Relaxed structures from a DFT study of an adlayer of C2H5 on Al-terminated Al3Ti(110)

They can include metastable forms and reference structures, such as a clean host or a free molecule. Learned potentials proposed many of the starting structures, and made any amorphous part.

A slab (Al66C26H65Ti18), relaxed in rev-vdW-DF2 with the first 48 atoms held:
175
Lattice="10.842 0 0 -2.7105 12.9145 0 0 0 27.5" pbc="T T F"
Al 1.355 2.152 6
Al 4.066 2.152 6
Al 6.776 2.152 6
Al 9.487 2.152 6
Al -1.355 6.457 6
Al 1.355 6.457 6
Al 4.066 6.457 6
Al 6.776 6.457 6
Al -1.355 10.762 6
Al 1.355 10.762 6
Al 4.066 10.762 6
Al 6.776 10.762 6
Al 0 0 7.355
Ti 2.711 0 7.355
Al 5.421 0 7.355
Ti 8.132 0 7.355
Ti 0 4.305 7.355
Al 2.71 4.305 7.355
Ti 5.421 4.305 7.355
Al 8.132 4.305 7.355
Al 0 8.61 7.355
Ti 2.711 8.61 7.355
Al 5.421 8.61 7.355
Ti 8.131 8.61 7.355
Al 1.355 2.152 8.71
Al 4.066 2.152 8.71
Al 6.776 2.152 8.71
Al 9.487 2.152 8.71
Al -1.355 6.457 8.71
Al 1.355 6.457 8.71
Al 4.066 6.457 8.71
Al 6.776 6.457 8.71
Al -1.355 10.762 8.71
Al 1.355 10.762 8.71
Al 4.066 10.762 8.71
Al 6.776 10.762 8.71
Ti 0 0 10.066
Al 2.711 0 10.066
Ti 5.421 0 10.066
Al 8.132 0 10.066
Al 0 4.305 10.066
Ti 2.71 4.305 10.066
Al 5.421 4.305 10.066
Ti 8.132 4.305 10.066
Ti 0 8.61 10.066
Al 2.711 8.61 10.066
Ti 5.421 8.61 10.066
Al 8.131 8.61 10.066
Al 6.769 2.158 11.285
Al 1.364 10.737 11.345
Al -1.343 10.771 11.345
Al 4.105 6.443 11.395
Al 9.477 6.436 11.447
Al 1.35 6.468 11.433
Al 4.043 2.142 11.47
Al 1.359 2.166 11.524
Al 9.492 2.182 11.467
Al 4.066 10.751 11.481
Al 6.82 10.807 11.495
Al 6.812 6.442 11.595
Ti 8.193 8.662 12.671
Ti 8.091 0.008 12.76
Al 8.151 4.193 12.818
Ti -0.017 4.333 12.754
Ti 5.405 4.281 12.779
Al 0.038 8.513 12.842
Ti 2.745 8.614 12.758
Al 2.66 12.831 12.78
Ti -0.017 12.853 12.759
Al -0.021 0.185 12.946
Al 2.718 4.427 12.882
Al 5.5 8.692 12.983
Al 6.722 2.111 13.83
Al -1.38 10.792 13.925
Al 4.095 6.55 14.03
Al 1.372 10.669 13.967
Al 9.079 6.532 14.146
Al 4.109 1.898 14.204
H 5.603 11.038 14.185
Al 1.374 6.525 14.282
Al 9.261 1.968 14.355
H 6.049 4.733 14.713
H 4.423 12.356 14.651
H 0.757 3.19 14.913
H 2.476 3.272 14.937
C 5.013 11.474 15.023
C 5.522 5.646 15.138
Al 7.795 8.916 15.13
Al 1.788 0.877 15.181
H 6.352 6.374 15.187
C 1.628 2.88 15.548
Al 3.539 10.16 15.531
H 8.364 4.597 15.634
H 6.941 12.108 15.838
C 8.994 5.47 15.876
H -0.203 7.735 15.938
H -0.826 5.07 15.991
H 1.441 8.322 15.986
H 1.754 12.087 16.04
C 0.843 7.399 16.089
C 4.397 1.814 16.222
C 5.916 11.873 16.183
H 6.313 0.765 16.325
C 9.647 2.228 16.337
H 6.44 2.536 16.28
H -0.62 3.152 16.291
H 3.644 7.718 16.268
H 4.1 4.722 16.529
C 5.061 5.252 16.547
H 5.224 8.441 16.471
H 10.389 1.441 16.557
H 1.801 4.757 16.608
C 2.108 11.203 16.602
H 3.837 0.968 16.651
C 5.839 1.696 16.671
H 3.975 2.723 16.66
C 4.147 8.614 16.677
H 1.213 10.565 16.744
H 5.545 12.767 16.699
C 1.662 3.69 16.837
H -0.468 11.943 16.848
H -2.238 12.539 16.778
H 7.947 10.532 16.88
H 5.972 11.075 16.941
H 5.791 4.602 17.06
H 7.472 6.41 17.092
C 8.112 9.457 17.11
C -1.19 12.75 17.055
H 4.922 6.146 17.171
C 8.52 6.09 17.181
H -1.648 9.23 17.171
H 8.023 3.2 17.441
H 0.743 3.604 17.433
H 2.49 3.399 17.498
C 1 6.852 17.507
H 9.117 6.963 17.474
C 8.736 2.373 17.555
H 0.365 5.976 17.695
H 2.038 6.557 17.723
H 8.161 1.469 17.793
H 5.947 1.727 17.77
H 8.566 5.375 18.024
C 2.607 11.678 17.986
H 3.647 12.04 17.963
H 2.742 1.203 18.243
C 3.887 8.649 18.189
C 1.754 0.726 18.288
H 0.992 1.512 18.339
H 0.722 7.616 18.257
H 7.131 7.87 18.256
C 7.286 8.953 18.298
H 6.298 9.421 18.3
H 2.81 8.711 18.401
H 1.995 12.509 18.383
H 9.342 2.605 18.453
Al -1.91 11.288 18.548
H 4.263 7.746 18.706
H 4.35 9.517 18.682
H 0.346 10.104 18.666
H 2.567 10.869 18.725
H 9.85 0.143 18.973
H 6.427 11.47 19.158
H 1.738 0.223 19.283
H 7.742 9.156 19.285
C -0.437 10.299 19.418
C 7.323 12.06 19.407
H -0.839 9.302 19.676
H 0.658 11.901 20.458
C 0.195 10.926 20.673
C 7.438 12.178 20.938
H 0.987 10.284 21.091
H -2.559 12.816 21.241
H 7.591 11.196 21.414
H 6.53 12.614 21.383
H -0.548 11.084 21.47

A slab (Al66C26H65Ti18), relaxed in rev-vdW-DF2 with the first 48 atoms held:
175
Lattice="10.842 0 0 -2.7105 12.9145 0 0 0 27.5" pbc="T T F"
Al 1.355 2.152 6
Al 4.066 2.152 6
Al 6.776 2.152 6
Al 9.487 2.152 6
Al -1.355 6.457 6
Al 1.355 6.457 6
Al 4.066 6.457 6
Al 6.776 6.457 6
Al -1.355 10.762 6
Al 1.355 10.762 6
Al 4.066 10.762 6
Al 6.776 10.762 6
Al 0 0 7.355
Ti 2.711 0 7.355
Al 5.421 0 7.355
Ti 8.132 0 7.355
Ti 0 4.305 7.355
Al 2.71 4.305 7.355
Ti 5.421 4.305 7.355
Al 8.132 4.305 7.355
Al 0 8.61 7.355
Ti 2.711 8.61 7.355
Al 5.421 8.61 7.355
Ti 8.131 8.61 7.355
Al 1.355 2.152 8.71
Al 4.066 2.152 8.71
Al 6.776 2.152 8.71
Al 9.487 2.152 8.71
Al -1.355 6.457 8.71
Al 1.355 6.457 8.71
Al 4.066 6.457 8.71
Al 6.776 6.457 8.71
Al -1.355 10.762 8.71
Al 1.355 10.762 8.71
Al 4.066 10.762 8.71
Al 6.776 10.762 8.71
Ti 0 0 10.066
Al 2.711 0 10.066
Ti 5.421 0 10.066
Al 8.132 0 10.066
Al 0 4.305 10.066
Ti 2.71 4.305 10.066
Al 5.421 4.305 10.066
Ti 8.132 4.305 10.066
Ti 0 8.61 10.066
Al 2.711 8.61 10.066
Ti 5.421 8.61 10.066
Al 8.131 8.61 10.066
Al 4.052 2.138 11.338
Al 6.745 6.48 11.253
Al 6.811 2.194 11.414
Al 9.528 2.166 11.362
Al 4.043 6.415 11.409
Al 9.451 6.434 11.436
Al 1.318 6.481 11.421
Al 1.368 10.716 11.409
Al 6.759 10.822 11.408
Al -1.347 10.693 11.495
Al 4.044 10.773 11.588
Al 1.374 2.153 11.666
Ti 5.392 4.273 12.691
Ti 2.717 8.537 12.727
Ti 8.065 8.555 12.707
Ti 8.153 0.106 12.826
Al 8.113 4.263 12.825
Ti -0.02 4.355 12.762
Al 5.404 8.559 12.811
Ti 0.052 12.832 12.776
Al 5.419 0.209 12.853
Al 2.715 4.478 12.91
Al -0.009 8.553 12.909
Al 8.159 12.753 12.959
Al 6.804 6.333 13.771
Al 9.519 2.276 13.926
Al 3.875 2.228 14.004
Al 1.636 10.712 14.022
H 6.095 10.401 14.109
Al 6.723 2.255 14.244
Al 9.467 6.44 14.246
Al 4.166 6.572 14.222
H 7.713 9.905 14.216
H 4.263 11.669 14.243
Al 1.37 6.503 14.3
C 6.671 9.475 14.26
Al -1.053 10.982 14.381
H 0.859 3.821 14.556
C 0.154 3.073 15.04
H 0.841 2.211 15.096
C 4.744 11.903 15.226
Al 9.128 0.085 15.386
Al 2.627 0.499 15.416
H 5.449 8.355 15.639
H -1.749 8.9 15.605
C 6.398 8.908 15.636
H 5.011 10.9 15.585
H 6.685 4.138 15.848
H 4.657 4.721 15.758
H 2.681 12.214 15.938
H 4.821 2.501 15.988
H 7.598 6.508 15.992
H 7.184 8.226 15.973
C -1.381 9.849 16.033
C 6.984 3.113 16.116
H 8.084 3.141 16.067
H 8.546 5.072 16.108
C 4.421 5.752 16.073
C 8.641 6.165 16.118
H 1.973 8.062 16.074
H 6.398 0.699 16.152
C 3.838 2.067 16.244
H 0.262 7.662 16.246
C 3.727 12.515 16.184
C 1.27 7.22 16.253
H -0.349 9.608 16.342
C -0.19 3.652 16.416
H 2.553 3.822 16.352
H -0.131 4.745 16.37
H 3.369 5.706 16.379
H 6.314 9.69 16.399
Al 2.309 10.121 16.617
H 0.828 1.292 16.719
H 9.648 3.403 16.779
H -1.992 12.497 16.823
H 4.162 1.242 16.916
C 1.42 0.406 16.993
C 3.034 3.103 17.027
H 4.018 8.324 17.04
H 7.767 10.839 17.027
H 0.508 3.32 17.194
H 6.288 5.655 17.206
H 3.939 12.237 17.226
C 9.156 0.607 17.319
H 8.223 1.189 17.303
C 5.289 6.1 17.286
C 8.644 10.225 17.268
C 9.088 6.602 17.516
H 5.433 7.174 17.456
H 4.732 9.844 17.505
H 0.296 11.512 17.53
H 9.937 1.338 17.553
H 2.249 2.64 17.626
C 6.58 2.869 17.58
C 1.555 6.584 17.618
H -1.38 7.634 17.556
C 3.811 9.25 17.591
H 3.665 3.678 17.722
H 1.268 5.525 17.67
H 5.635 3.37 17.824
H 8.266 9.335 17.797
H 6.454 1.812 17.858
H -0.958 5.953 17.901
H 2.617 6.64 17.883
H -1.599 10.789 17.991
C 1.132 10.964 17.978
H 4.841 5.695 18.212
H 8.247 6.532 18.23
H 5.722 11.626 18.215
H 7.339 3.288 18.264
H 1.004 7.102 18.421
C 1.733 0.511 18.494
H 0.671 10.118 18.525
C 6.349 12.499 18.459
H 2.107 12.853 18.526
H 2.707 0.97 18.716
H 7.335 12.111 18.744
H 0.968 1.112 19.017
C 1.888 11.868 18.967
H -0.969 12.44 18.978
C 3.575 8.923 19.08
H 2.524 8.714 19.327
H 2.851 11.444 19.285
H 8.623 0.048 19.361
H 4.158 8.039 19.39
H 3.894 9.752 19.726
H 1.304 12.056 19.884

A slab (Al66C26H65Ti18), relaxed in rev-vdW-DF2 with the first 48 atoms held:
175
Lattice="10.842 0 0 -2.7105 12.9145 0 0 0 27.5" pbc="T T F"
Al 1.355 2.152 6
Al 4.066 2.152 6
Al 6.776 2.152 6
Al 9.487 2.152 6
Al -1.355 6.457 6
Al 1.355 6.457 6
Al 4.066 6.457 6
Al 6.776 6.457 6
Al -1.355 10.762 6
Al 1.355 10.762 6
Al 4.066 10.762 6
Al 6.776 10.762 6
Al 0 0 7.355
Ti 2.711 0 7.355
Al 5.421 0 7.355
Ti 8.132 0 7.355
Ti 0 4.305 7.355
Al 2.71 4.305 7.355
Ti 5.421 4.305 7.355
Al 8.132 4.305 7.355
Al 0 8.61 7.355
Ti 2.711 8.61 7.355
Al 5.421 8.61 7.355
Ti 8.131 8.61 7.355
Al 1.355 2.152 8.71
Al 4.066 2.152 8.71
Al 6.776 2.152 8.71
Al 9.487 2.152 8.71
Al -1.355 6.457 8.71
Al 1.355 6.457 8.71
Al 4.066 6.457 8.71
Al 6.776 6.457 8.71
Al -1.355 10.762 8.71
Al 1.355 10.762 8.71
Al 4.066 10.762 8.71
Al 6.776 10.762 8.71
Ti 0 0 10.066
Al 2.711 0 10.066
Ti 5.421 0 10.066
Al 8.132 0 10.066
Al 0 4.305 10.066
Ti 2.71 4.305 10.066
Al 5.421 4.305 10.066
Ti 8.132 4.305 10.066
Ti 0 8.61 10.066
Al 2.711 8.61 10.066
Ti 5.421 8.61 10.066
Al 8.131 8.61 10.066
Al 6.789 6.472 11.289
Al 1.366 10.775 11.335
Al 1.372 2.135 11.401
Al 4.046 2.204 11.414
Al 6.8 2.204 11.427
Al 9.489 2.179 11.374
Al 1.391 6.433 11.404
Al 9.472 6.417 11.435
Al 4.04 10.762 11.421
Al 4.089 6.447 11.456
Al -1.35 10.744 11.525
Al 6.78 10.759 11.493
Al 10.768 0.048 12.718
Ti 0.051 4.32 12.731
Ti 5.46 4.356 12.74
Ti 2.733 8.584 12.709
Al 5.335 0.291 12.821
Ti 8.15 8.617 12.753
Ti -0.008 12.858 12.776
Ti 8.072 0.041 12.916
Al 8.189 4.309 12.852
Al 2.73 4.351 12.934
Al 0.066 8.385 12.857
Al 5.423 8.689 12.946
H 4.094 11.51 13.731
Al 6.85 6.558 13.841
Al 1.417 10.66 13.917
Al 1.415 2.017 14.069
Al 9.594 2.251 14.083
Al 4.086 2.361 14.226
Al 4.139 6.604 14.223
Al 6.799 2.438 14.27
Al -1.333 6.439 14.272
Al 1.452 6.423 14.291
H 5.749 11.013 14.287
Al -1.191 10.075 14.51
C 4.781 11.43 14.629
H 8.175 0.635 14.825
H -0.468 12.518 14.905
H -2.208 12.749 15.076
C 1.459 0.316 15.311
H 4.941 4.486 15.333
Al 3.457 9.977 15.324
Al 7.219 9.339 15.419
C 4.896 12.692 15.386
H 2.203 12.389 15.464
H 6.642 0.205 15.667
H 9.318 4.492 15.7
C 4.406 5.33 15.825
H 7.135 11.93 15.757
H 3.379 4.944 15.946
H 7.932 5.499 15.931
C 9.031 5.497 16.031
H 0.967 11.309 16.026
C 2.064 11.446 16.012
H 3.538 0.858 16.099
C 10.124 2.3 16.061
H 1.448 2.822 16.099
H 0.367 4.194 16.101
H 5.173 1.361 16.213
C 4.15 1.754 16.158
H 0.508 9.276 16.183
C 6.961 2.844 16.273
H 7.704 3.647 16.262
C 1.303 6.837 16.294
H 1.712 7.86 16.287
H -1.032 8.504 16.337
H 5.517 12.63 16.278
H 10.231 1.272 16.432
H 6.011 3.38 16.383
H 0.221 6.968 16.411
H 6.542 7.113 16.365
H 3.849 7.808 16.448
C -0.549 9.497 16.386
C 7.271 11.071 16.427
C 0.464 3.166 16.473
H 9.246 2.707 16.568
H 8.219 7.473 16.553
H 8.348 11.081 16.643
C 7.225 7.886 16.756
C 4.02 8.824 16.84
H 5.119 8.918 16.842
C 1.603 0.317 16.851
H 6.119 5.335 17.193
C 5.05 5.588 17.192
H -0.274 12.609 17.195
H 1.75 1.306 17.286
H -2.017 12.818 17.305
H 3.045 3.223 17.397
C 7.166 2.01 17.544
C 3.865 2.495 17.462
H 1.76 5.026 17.487
C 9.38 5.647 17.515
C 1.84 6.12 17.531
H 4.968 6.627 17.525
C 2.462 11.69 17.481
H 8.113 1.457 17.561
H 0.575 3.202 17.572
H 3.549 11.779 17.618
H 6.366 1.277 17.718
H 2.889 6.355 17.711
H 5.467 11.026 17.708
H 4.744 3.043 17.814
H -0.502 5.18 17.756
C -0.648 9.984 17.831
C 6.54 11.264 17.762
H 2.01 12.629 17.843
H -1.404 6.687 17.867
H 4.577 4.971 17.969
H -0.043 10.877 18.024
H 8.616 5.145 18.137
H -1.673 10.218 18.146
H 2.116 10.884 18.132
H 6.625 12.301 18.14
H 3.605 1.786 18.269
C 7.069 8.005 18.274
C 3.526 8.864 18.293
H 7.177 2.675 18.427
H 1.288 6.444 18.431
H 2.428 8.824 18.363
H -0.277 9.197 18.514
H 6.958 10.614 18.542
H 6.139 8.496 18.584
H 7.9 8.576 18.712
H 7.083 7.012 18.757
H 3.861 9.768 18.82
H 3.908 8.004 18.869

A slab (Al66C26H65Ti18), relaxed in rev-vdW-DF2 with the first 48 atoms held:
175
Lattice="10.842 0 0 -2.7105 12.9145 0 0 0 27.5" pbc="T T F"
Al 1.355 2.152 6
Al 4.066 2.152 6
Al 6.776 2.152 6
Al 9.487 2.152 6
Al -1.355 6.457 6
Al 1.355 6.457 6
Al 4.066 6.457 6
Al 6.776 6.457 6
Al -1.355 10.762 6
Al 1.355 10.762 6
Al 4.066 10.762 6
Al 6.776 10.762 6
Al 0 0 7.355
Ti 2.711 0 7.355
Al 5.421 0 7.355
Ti 8.132 0 7.355
Ti 0 4.305 7.355
Al 2.71 4.305 7.355
Ti 5.421 4.305 7.355
Al 8.132 4.305 7.355
Al 0 8.61 7.355
Ti 2.711 8.61 7.355
Al 5.421 8.61 7.355
Ti 8.131 8.61 7.355
Al 1.355 2.152 8.71
Al 4.066 2.152 8.71
Al 6.776 2.152 8.71
Al 9.487 2.152 8.71
Al -1.355 6.457 8.71
Al 1.355 6.457 8.71
Al 4.066 6.457 8.71
Al 6.776 6.457 8.71
Al -1.355 10.762 8.71
Al 1.355 10.762 8.71
Al 4.066 10.762 8.71
Al 6.776 10.762 8.71
Ti 0 0 10.066
Al 2.711 0 10.066
Ti 5.421 0 10.066
Al 8.132 0 10.066
Al 0 4.305 10.066
Ti 2.71 4.305 10.066
Al 5.421 4.305 10.066
Ti 8.132 4.305 10.066
Ti 0 8.61 10.066
Al 2.711 8.61 10.066
Ti 5.421 8.61 10.066
Al 8.131 8.61 10.066
Al 9.492 2.184 11.288
Al 4.045 6.422 11.293
Al -1.334 10.755 11.344
Al 6.776 2.176 11.448
Al 1.342 6.433 11.431
Al 1.342 2.132 11.534
Al 4.052 2.101 11.452
Al 6.733 6.482 11.533
Al 9.478 6.46 11.459
Al 1.374 10.709 11.465
Al 4.079 10.794 11.503
Al 6.814 10.815 11.47
Ti 8.191 0.099 12.701
Ti -0.015 4.304 12.657
Al 0.054 0.033 12.83
Ti 5.411 4.243 12.756
Al 0.037 8.512 12.805
Ti 2.75 8.565 12.751
Ti 8.123 8.676 12.781
Ti 0.008 12.837 12.775
Al 2.717 4.189 12.903
Al 8.108 4.311 12.876
Al 5.419 8.784 12.912
Al 2.711 12.913 12.976
Al 9.652 2.17 13.833
Al 4.221 6.434 13.824
H 8.687 6.927 13.944
Al -1.403 10.786 13.937
H 6.384 11.665 14.034
Al 1.381 6.222 14.193
Al 3.937 2.034 14.306
Al 6.865 2.05 14.282
Al 1.324 10.646 14.252
H 4.769 12.166 14.575
H 7.223 7.779 14.651
Al 6.673 5.551 14.928
C 8.058 7.049 14.862
C 5.697 11.628 14.945
Al 7.015 9.931 15.072
Al -0.56 4.603 15.179
H 0.192 8.689 15.323
Al 3.995 10.324 15.406
Al 1.924 0.552 15.514
H 1.89 8.625 15.596
H 3.604 7.867 15.654
H -0.322 1.766 15.797
C 1.013 9.256 15.789
H 8.809 0.6 15.944
H 1.012 2.893 16.027
H -0.942 7.025 15.99
C 8.903 7.484 16.045
H 5.262 8.176 15.971
H 7.744 3.436 16.069
H 2.983 4.439 16.134
H -1.767 8.57 16.071
H 7.409 12.341 16.106
C 6.311 12.449 16.08
H 5.079 1.301 16.179
C 7.031 2.61 16.23
C 1.645 6.184 16.232
C 0.649 1.894 16.324
C 4.257 8.522 16.258
H 3.537 12.658 16.305
C 4.028 1.588 16.361
H 6.073 3.121 16.359
H 2.264 7.059 16.436
H 0.147 11.358 16.468
H 3.644 0.583 16.619
H 5.062 4.698 16.605
H 5.138 6.41 16.607
H 2.092 11.724 16.569
C 5.779 5.523 16.715
H -1.562 11.333 16.703
C 3.187 11.68 16.675
C 2.318 4.962 16.841
H 0.714 6.404 16.77
H 8.531 5.059 16.878
C -0.671 11.975 16.857
C 9.536 4.636 17.037
H 8.463 7.195 17.008
C 6.894 9.586 17.072
H 5.934 12.148 17.064
H 9.347 3.57 17.231
H 1.586 4.227 17.192
H 6.762 8.497 17.169
C 0.753 9.314 17.288
H 5.893 9.997 17.272
H -0.294 9.558 17.492
H 8.419 1.598 17.616
C 7.376 1.93 17.554
H 4.518 3.345 17.602
C 3.963 2.404 17.653
H 2.928 5.236 17.718
H 6.746 1.056 17.752
C 0.375 1.776 17.823
H 0.946 8.331 17.751
C 4.002 8.289 17.751
H 1.363 10.054 17.817
H 2.936 2.658 17.932
H -0.138 0.829 18.047
H 4.109 7.226 18.025
H 2.99 8.588 18.04
C 6.367 5.525 18.127
H -0.259 2.584 18.216
H 8.8 9.634 18.177
C 7.782 10.044 18.227
C 3.505 11.558 18.177
H 7.018 4.661 18.315
C -0.746 5.258 18.322
H -0.665 6.353 18.265
H 6.962 6.43 18.328
H 7.869 11.138 18.286
H 1.297 1.781 18.418
H 7.218 2.625 18.398
H 4.703 8.848 18.385
H 4.586 11.561 18.392
C -0.43 12.178 18.362
H 4.396 1.826 18.488
H 0.246 4.87 18.592
H 3.106 10.637 18.616
H 0.421 12.852 18.553
H 3.065 12.396 18.748
H 5.569 5.499 18.893
H -0.193 11.229 18.869
H -1.294 12.601 18.884
H 9.423 5.037 19.169
H 7.354 9.706 19.188

A slab (Al66C26H65Ti18), relaxed in rev-vdW-DF2 with the first 48 atoms held:
175
Lattice="10.842 0 0 -2.7105 12.9145 0 0 0 27.5" pbc="T T F"
Al 1.355 2.152 6
Al 4.066 2.152 6
Al 6.776 2.152 6
Al 9.487 2.152 6
Al -1.355 6.457 6
Al 1.355 6.457 6
Al 4.066 6.457 6
Al 6.776 6.457 6
Al -1.355 10.762 6
Al 1.355 10.762 6
Al 4.066 10.762 6
Al 6.776 10.762 6
Al 0 0 7.355
Ti 2.711 0 7.355
Al 5.421 0 7.355
Ti 8.132 0 7.355
Ti 0 4.305 7.355
Al 2.71 4.305 7.355
Ti 5.421 4.305 7.355
Al 8.132 4.305 7.355
Al 0 8.61 7.355
Ti 2.711 8.61 7.355
Al 5.421 8.61 7.355
Ti 8.131 8.61 7.355
Al 1.355 2.152 8.71
Al 4.066 2.152 8.71
Al 6.776 2.152 8.71
Al 9.487 2.152 8.71
Al -1.355 6.457 8.71
Al 1.355 6.457 8.71
Al 4.066 6.457 8.71
Al 6.776 6.457 8.71
Al -1.355 10.762 8.71
Al 1.355 10.762 8.71
Al 4.066 10.762 8.71
Al 6.776 10.762 8.71
Ti 0 0 10.066
Al 2.711 0 10.066
Ti 5.421 0 10.066
Al 8.132 0 10.066
Al 0 4.305 10.066
Ti 2.71 4.305 10.066
Al 5.421 4.305 10.066
Ti 8.132 4.305 10.066
Ti 0 8.61 10.066
Al 2.711 8.61 10.066
Ti 5.421 8.61 10.066
Al 8.131 8.61 10.066
Al 6.763 2.149 11.29
Al 4.052 2.157 11.424
Al 9.492 2.163 11.446
Al 4.086 6.425 11.406
Al 1.34 6.471 11.416
Al -1.358 10.778 11.385
Al 1.366 10.758 11.394
Al 1.354 2.181 11.479
Al -1.353 6.45 11.477
Al 4.051 10.752 11.453
Al 6.815 10.806 11.504
Al 6.813 6.441 11.573
Ti -0.022 4.312 12.723
Ti 8.189 8.648 12.657
Ti 2.689 0.019 12.805
Al 5.348 0.048 12.764
Al 8.139 4.234 12.787
Ti 5.4 4.288 12.766
Al 0.026 8.641 12.807
Ti 2.726 8.6 12.751
Al 0.035 0.219 12.879
Al 2.71 4.346 12.898
Al 5.516 8.597 12.936
Ti 5.403 12.837 12.979
Al 6.786 2.147 13.851
Al 1.364 10.738 14.029
H 4.884 10.689 14.038
Al -1.393 10.826 14.045
Al 1.321 6.493 14.134
Al 4.057 6.557 14.06
Al 4.151 2.103 14.17
Al 8.987 6.543 14.18
Al 9.386 2.221 14.257
H 3.953 12.191 14.493
H 6.563 12.701 14.623
H 5.803 4.633 14.836
C 4.711 11.433 14.838
Al 7.788 8.97 15.114
C 5.439 5.64 15.212
H 6.354 6.255 15.178
Al 1.834 1.403 15.263
C 5.943 12.058 15.374
H 8.12 4.532 15.54
H 6.711 11.313 15.649
H 2.681 3.841 15.661
H 0.968 3.895 15.667
H -1.006 4.8 15.749
C 8.857 5.309 15.805
C 0.611 7.218 15.909
H -0.481 7.4 15.889
H 1.035 8.237 15.897
Al 3.27 10.439 15.976
C 1.811 3.297 16.064
C 4.526 2.08 16.185
C 9.825 2.071 16.247
H 6.608 2.701 16.225
H 5.765 12.736 16.214
H 6.395 0.93 16.279
H 10.457 1.163 16.325
H 2.925 7.946 16.255
H 4.627 8.239 16.299
H -0.094 12.141 16.32
H -0.333 2.908 16.378
H -1.84 12.317 16.415
C 5.964 1.888 16.614
H 4.194 3.045 16.571
H 6.826 7.772 16.6
H 3.907 1.321 16.689
C 5.002 5.421 16.671
C 3.675 8.616 16.697
C -0.882 12.832 16.663
H 3.97 5.053 16.754
H 6.044 9.297 16.993
H 2.051 12.503 16.953
C 6.983 8.74 17.121
H 5.653 4.708 17.205
C 8.604 5.792 17.23
H 2.062 6.243 17.205
H 5.032 6.373 17.219
C 0.987 6.472 17.18
H 0.452 5.518 17.26
H 7.534 5.966 17.405
C 2.494 11.608 17.412
H 8.234 1.237 17.548
C 8.906 2.1 17.47
H 8.286 3.004 17.49
H 9.139 6.722 17.461
Al 8.442 10.306 17.506
C 1.847 3.333 17.602
H 0.123 9.951 17.575
H 6.078 1.918 17.712
H -0.743 8.462 17.811
H 1.634 11.053 17.825
H 7.329 12.588 17.934
H 2.612 2.661 18.007
H 0.886 3.026 18.044
H 2.073 4.334 17.997
H 8.932 5.05 17.98
H 0.762 7.053 18.093
C -0.711 9.511 18.144
C 1.96 0.159 18.165
C 3.607 8.508 18.226
H 6.187 11.282 18.16
H 4.309 12.547 18.253
H 2.93 0.615 18.413
H 9.513 2.107 18.396
C 7.216 11.601 18.404
H 1.173 0.816 18.558
H 3.712 7.469 18.592
C 7.128 8.347 18.616
H 2.641 8.878 18.605
C 3.4 12.024 18.585
H 4.386 9.108 18.723
H -0.79 12.132 18.737
H 8.072 7.839 18.835
H 6.309 7.665 18.894
H 3.731 11.156 19.175
H 7.038 9.218 19.282
H 2.88 12.705 19.284
C -0.406 9.552 19.652
H 0.514 8.991 19.89
C 7.327 11.778 19.929
H -0.257 10.578 20.02
H -2.527 12.153 20.231
H -1.217 9.11 20.253
H 6.577 12.499 20.297
H 7.158 10.84 20.483
